Relaxed surfaces of Nb5Si3 (P63/mcm)

Miller indices refer to the conventional cell with roughly a = 7.5 Å, c = 5.2 Å. A slab's termination, or an adsorbate's site, needn't be the most stable one. Unless it was free, the lattice is the bulk crystal's, which may come from another functional.

A (0001) slab (40 Nb and 24 Si atoms), relaxed in PBEsol:
64
Lattice="7.509 0 0 0 13.006 0 0 0 25.2221" pbc="T T F"
Nb 0.018 4.364 7.5
Nb 0.018 8.642 7.5
Si 6.022 2.621 8.6
Si 2.276 3.942 8.604
Si 6.731 6.503 8.648
Si 2.276 9.064 8.604
Si 6.022 10.385 8.6
Si 2.994 0 8.681
Nb 0.944 1.63 8.861
Nb 1.879 6.503 8.891
Nb 0.944 11.376 8.861
Nb 4.642 4.978 8.979
Nb 4.642 8.028 8.979
Nb 6.026 0 9.086
Nb 3.773 2.188 9.819
Nb 3.773 10.818 9.819
Nb 0.011 4.368 10.044
Nb 0.011 8.638 10.044
Nb 1.705 0 11.146
Si 4.481 0 11.243
Nb 2.837 4.875 11.25
Nb 2.837 8.131 11.25
Nb 6.552 1.649 11.309
Si 1.492 2.586 11.31
Si 5.246 3.932 11.345
Si 5.246 9.074 11.345
Si 1.492 10.42 11.31
Nb 6.552 11.357 11.309
Si 0.83 6.503 11.418
Nb 5.693 6.503 11.401
Nb 3.739 2.166 12.548
Nb 3.739 10.84 12.548
Nb 0.016 4.337 12.674
Nb 0.016 8.669 12.674
Si 2.924 0 13.804
Nb 5.57 0 13.821
Si 6.018 2.571 13.877
Si 2.263 3.917 13.913
Nb 4.712 4.854 13.913
Nb 4.712 8.152 13.913
Si 2.263 9.089 13.913
Si 6.018 10.435 13.877
Nb 0.918 1.628 13.972
Si 6.783 6.503 13.98
Nb 0.918 11.378 13.972
Nb 2.05 6.503 14.076
Nb 3.744 2.135 15.178
Nb 3.744 10.871 15.178
Nb 7.49 4.315 15.403
Nb 7.49 8.691 15.403
Nb 5.237 6.503 16.136
Nb 6.621 1.525 16.243
Nb 6.621 11.481 16.243
Nb 1.875 0 16.331
Nb 2.81 4.873 16.361
Nb 2.81 8.133 16.361
Si 0.761 6.503 16.541
Si 4.532 0 16.574
Si 1.479 2.561 16.618
Si 5.241 3.882 16.622
Si 5.241 9.124 16.622
Si 1.479 10.445 16.618
Nb 3.737 2.139 17.722
Nb 3.737 10.867 17.722

A (0001) slab (20 Nb and 12 Si atoms), relaxed in PBEsol with the first 16 atoms held:
32
Lattice="7.509 0 0 -3.7545 6.503 0 0 0 23.9169" pbc="T T F"
Nb 3.755 2.168 10.001
Nb 0 4.335 10.001
Nb 1.874 0 11.306
Si 4.555 0 11.306
Nb -0.937 1.623 11.306
Si 1.477 2.559 11.306
Si -2.277 3.944 11.306
Nb 2.818 4.88 11.306
Nb 3.755 2.168 12.611
Nb 0 4.335 12.611
Si 2.954 0 13.916
Nb 5.636 0 13.916
Nb 0.937 1.623 13.916
Si -1.477 2.559 13.916
Si 2.277 3.944 13.916
Nb -2.818 4.88 13.916
Nb 3.755 2.168 7.465
Nb 0 4.335 7.465
Si 2.957 0 8.581
Si -1.479 2.561 8.581
Si 2.276 3.942 8.581
Nb 5.648 0 8.884
Nb 0.931 1.612 8.884
Nb -2.824 4.891 8.884
Nb 3.755 2.168 15.346
Nb 0 4.335 15.346
Nb 1.686 0 16.238
Nb -0.843 1.46 16.238
Nb 2.911 5.043 16.238
Si 4.518 0 16.476
Si 1.495 2.59 16.476
Si -2.259 3.913 16.476

A (10-12) slab (50 Nb and 30 Si atoms), relaxed in PBEsol:
80
Lattice="7.509 0 0 0 14.0148 0 0 0 26.3768" pbc="T T F"
Si 6.007 1.909 7.629
Si 5.257 8.917 7.629
Nb 0.271 3.772 7.988
Nb 3.483 10.78 7.988
Si 0.811 6.383 8.214
Si 2.944 13.391 8.214
Nb 0.703 0.753 8.378
Nb 3.052 7.76 8.378
Nb 5.651 6.517 8.562
Nb 5.612 13.524 8.562
Nb 3.631 1.857 8.679
Nb 0.124 8.865 8.679
Si 5.261 3.959 8.929
Si 6.003 10.966 8.929
Nb 2.846 5.013 9.109
Nb 0.909 12.02 9.109
Si 1.502 2.814 9.964
Si 2.253 9.821 9.964
Nb 6.554 1.994 10.323
Nb 7.466 4.913 10.331
Nb 4.709 9.001 10.323
Nb 3.797 11.92 10.331
Nb 1.911 0.417 10.838
Si 4.525 0.476 10.786
Nb 1.844 7.424 10.838
Si 6.739 7.484 10.786
Nb 3.807 2.984 11.13
Nb 7.456 9.992 11.13
Nb 4.658 5.964 11.21
Nb 6.606 12.971 11.21
Si 2.246 5.039 11.737
Si 1.509 12.046 11.737
Si 6.03 3.863 12.301
Si 5.234 10.871 12.301
Nb 0.919 2.944 12.701
Nb 2.835 9.951 12.701
Nb 0.002 5.967 12.779
Nb 3.753 12.975 12.779
Si 2.976 1.459 13.188
Nb 5.622 1.459 13.188
Si 0.778 8.466 13.188
Nb 5.641 8.466 13.188
Nb 3.753 3.958 13.597
Nb 0.002 10.965 13.597
Nb 2.835 6.981 13.676
Nb 0.919 13.988 13.676
Si 5.234 6.062 14.076
Si 6.03 13.069 14.076
Si 1.509 4.886 14.64
Si 2.246 11.894 14.64
Nb 6.606 3.961 15.167
Nb 7.456 6.941 15.247
Nb 4.658 10.968 15.167
Nb 3.807 13.948 15.247
Nb 1.911 2.501 15.539
Nb 1.844 9.508 15.539
Si 4.525 2.441 15.591
Si 6.739 9.449 15.591
Nb 3.797 5.012 16.046
Nb 7.466 12.02 16.046
Nb 6.554 0.924 16.054
Nb 4.709 7.931 16.054
Si 1.502 0.104 16.413
Si 2.253 7.111 16.413
Nb 0.909 4.912 17.268
Nb 2.846 11.92 17.268
Si 6.003 5.966 17.448
Si 5.261 12.974 17.448
Nb 3.631 1.06 17.697
Nb 0.124 8.068 17.697
Nb 5.612 3.408 17.815
Nb 5.651 10.416 17.815
Nb 0.703 2.165 17.999
Nb 3.052 9.172 17.999
Si 2.944 3.542 18.163
Si 0.811 10.549 18.163
Nb 3.483 6.153 18.388
Nb 0.271 13.16 18.388
Si 6.007 1.008 18.748
Si 5.257 8.016 18.748

A (11-22) slab (50 Nb and 30 Si atoms), relaxed in PBEsol:
80
Lattice="9.1458 0 0 0 13.006 0 0 0 24.5833" pbc="T T F"
Si 0.252 0 7.659
Si 8.702 3.939 7.742
Si 8.702 9.067 7.742
Nb 4.781 1.513 7.809
Nb 4.781 11.493 7.809
Nb 1.498 2.259 7.974
Nb 6.143 4.388 8.027
Nb 6.143 8.618 8.027
Nb 1.498 10.747 7.974
Si 3.577 3.909 8.119
Si 3.577 9.097 8.119
Nb 8.51 6.503 8.254
Si 2.781 0 8.408
Nb 7.672 1.632 8.671
Nb 3.74 6.503 8.673
Nb 7.672 11.374 8.671
Nb 1.517 4.866 9.508
Nb 1.517 8.14 9.508
Si 6.24 6.503 9.566
Si 5.7 2.606 9.976
Si 5.7 10.4 9.976
Nb 5.357 0 10.128
Nb 3.07 2.122 10.096
Nb 3.07 10.884 10.096
Nb 7.632 4.37 10.156
Nb 7.632 8.636 10.156
Nb 0.811 0 10.309
Si 0.48 2.566 10.372
Si 0.48 10.44 10.372
Nb 4.595 4.869 10.723
Nb 4.595 8.137 10.723
Si 9.063 6.503 10.845
Si 3.172 0 11.678
Nb 7.611 1.638 11.72
Nb 7.611 11.368 11.72
Si 2.586 3.927 12.013
Si 2.586 9.079 12.013
Nb 2.335 6.503 12.167
Nb 4.573 2.176 12.292
Nb 0 4.315 12.292
Nb 0 8.691 12.292
Nb 4.573 10.83 12.292
Nb 6.811 6.503 12.416
Si 6.559 3.927 12.57
Si 6.559 9.079 12.57
Si 5.973 0 12.905
Nb 1.535 1.638 12.863
Nb 1.535 11.368 12.863
Si 0.083 6.503 13.738
Nb 4.551 4.869 13.861
Nb 4.551 8.137 13.861
Si 8.665 2.566 14.211
Si 8.665 10.44 14.211
Nb 8.334 0 14.274
Nb 1.514 4.37 14.427
Nb 1.514 8.636 14.427
Nb 3.788 0 14.455
Nb 6.075 2.122 14.487
Nb 6.075 10.884 14.487
Si 3.446 2.606 14.608
Si 3.446 10.4 14.608
Si 2.906 6.503 15.017
Nb 7.629 4.866 15.076
Nb 7.629 8.14 15.076
Nb 1.473 1.632 15.913
Nb 5.405 6.503 15.911
Nb 1.473 11.374 15.913
Si 6.365 0 16.176
Nb 0.636 6.503 16.329
Si 5.569 3.909 16.465
Si 5.569 9.097 16.465
Nb 7.648 2.259 16.61
Nb 3.003 4.388 16.557
Nb 3.003 8.618 16.557
Nb 7.648 10.747 16.61
Nb 4.365 1.513 16.774
Si 0.444 3.939 16.841
Si 0.444 9.067 16.841
Nb 4.365 11.493 16.774
Si 8.894 0 16.924

A (10-11) slab (30 Nb and 18 Si atoms), relaxed in PBEsol:
48
Lattice="7.509 0 0 3.7545 8.3396 0 0 0 26.9897" pbc="T T F"
Nb 3.817 1.639 8.143
Si 5.279 3.853 8.11
Nb 0.629 0.395 8.152
Si 6.73 7.526 8.299
Nb 7.462 4.968 8.667
Nb 9.392 7.66 8.712
Si 1.5 2.84 8.851
Nb 4.725 6.278 9.45
Nb 6.615 2.08 9.635
Si 9.795 5.468 9.914
Nb 3.756 3.302 10.118
Nb 1.882 0.815 10.494
Si 4.514 0.869 10.536
Nb 7.533 6.622 10.736
Si 6.06 4.474 10.889
Nb 10.364 7.894 11.329
Nb 8.491 3.735 11.436
Si 5.258 7.132 12.046
Nb 3.761 4.969 12.124
Si 2.961 2.46 12.511
Nb 5.627 2.466 12.481
Nb 7.511 8.244 12.832
Si 9.001 6.077 12.885
Nb 0.915 1.22 13.494
Nb 6.594 5.317 13.495
Si 6.017 0.461 14.105
Nb 3.753 6.633 14.157
Nb 1.882 4.072 14.508
Si 4.548 4.078 14.479
Nb 3.748 1.569 14.866
Si 6.005 7.745 14.944
Nb 6.527 2.802 15.554
Nb 8.408 6.983 15.66
Si 1.449 2.063 16.101
Nb 3.731 8.255 16.254
Si 2.995 5.669 16.454
Nb 5.627 5.722 16.496
Nb 3.753 3.235 16.871
Si 5.223 1.07 17.076
Nb 8.403 4.458 17.355
Nb 2.784 0.259 17.54
Si 6.009 3.698 18.139
Nb 7.556 1.57 18.322
Nb 9.38 7.216 18.278
Si 4.533 7.351 18.69
Nb 3.692 4.898 18.847
Nb 6.88 6.143 18.838
Si 2.23 2.684 18.879
